Relaxed surfaces of Mn5O8 (C2/m)

Miller indices refer to the conventional cell with roughly a = 10.3 Å, b = 5.7 Å, c = 4.9 Å, beta = 109.4°. A slab's termination, or an adsorbate's site, needn't be the most stable one. Unless it was free, the lattice is the bulk crystal's, which may come from another functional.

A (31-1) slab with NH3 added as an adsorbate (H3Mn30NO48), relaxed in r2SCAN+U with the first 26 atoms held:
82
Lattice="7.5249 0 0 -0.2624 12.9789 0 0 0 22.0069" pbc="T T F"
O 7.334 1.964 5.899
O 7.202 8.453 5.899
O 6.712 4.69 6.166
O 6.579 11.178 6.165
O 4.719 1.527 6.258
Mn 5.883 3.004 6.349
O 4.587 8.016 6.26
Mn 5.751 9.493 6.35
O 4.297 3.996 6.495
O 4.165 10.485 6.496
Mn 3.208 2.499 6.829
Mn 5.073 6.026 6.826
Mn 3.076 8.988 6.829
Mn 4.942 12.516 6.827
O 2.127 0.887 7.194
O 1.995 7.376 7.195
O 1.525 3.411 7.406
Mn 0.487 5.024 7.411
O 1.394 9.9 7.405
Mn 0.355 11.511 7.41
Mn 0.489 1.804 7.533
Mn 0.358 8.293 7.534
O 7.107 0.111 7.897
O 6.976 6.601 7.898
O 6.509 2.835 8.042
O 6.376 9.325 8.043
O 4.12 6.122 8.679
O 3.988 12.606 8.684
O 3.521 2.247 8.918
O 3.4 8.735 8.912
Mn 2.738 0.61 9.037
Mn 2.608 7.096 9.037
O 1.374 5.504 9.107
O 1.242 11.995 9.101
O 1.061 1.553 9.457
O 0.931 8.042 9.457
Mn 5.281 2.912 9.741
Mn 5.155 9.395 9.747
Mn 7.522 0.002 9.751
Mn 2.067 3.575 9.816
Mn 7.393 6.486 9.756
Mn 1.968 10.074 9.756
O 6.327 4.935 10.053
O 6.195 11.428 10.058
O 6.018 0.991 10.399
O 5.886 7.476 10.407
Mn 4.654 5.885 10.464
Mn 4.521 12.378 10.466
O 3.848 4.254 10.581
O 3.724 10.741 10.595
O 3.273 0.379 10.82
O 3.144 6.873 10.818
O 0.874 3.632 11.527
O 0.748 10.152 11.467
O 0.281 6.376 11.615
O 0.151 12.877 11.609
Mn 6.905 4.672 11.984
Mn 6.766 11.183 11.977
Mn 6.919 1.496 12.078
O 5.847 3.085 12.107
Mn 6.771 7.958 12.094
O 5.733 9.574 12.106
O 5.245 5.604 12.303
O 5.128 12.095 12.316
Mn 2.302 0.481 12.655
Mn 4.147 3.997 12.653
Mn 2.18 6.954 12.657
Mn 4.046 10.488 12.674
O 3.074 2.492 12.997
O 2.96 8.989 13.02
Mn 1.374 9.982 13.158
Mn 1.478 3.489 13.308
O 2.661 4.985 13.267
O 0.546 8.293 13.348
O 2.537 11.462 13.257
O 0.632 1.776 13.4
O -0.077 11.019 13.617
O -0.01 4.553 13.652
N 1.714 3.357 15.343
H 1.103 2.608 15.65
H 2.67 3.154 15.609
H 1.416 4.236 15.749
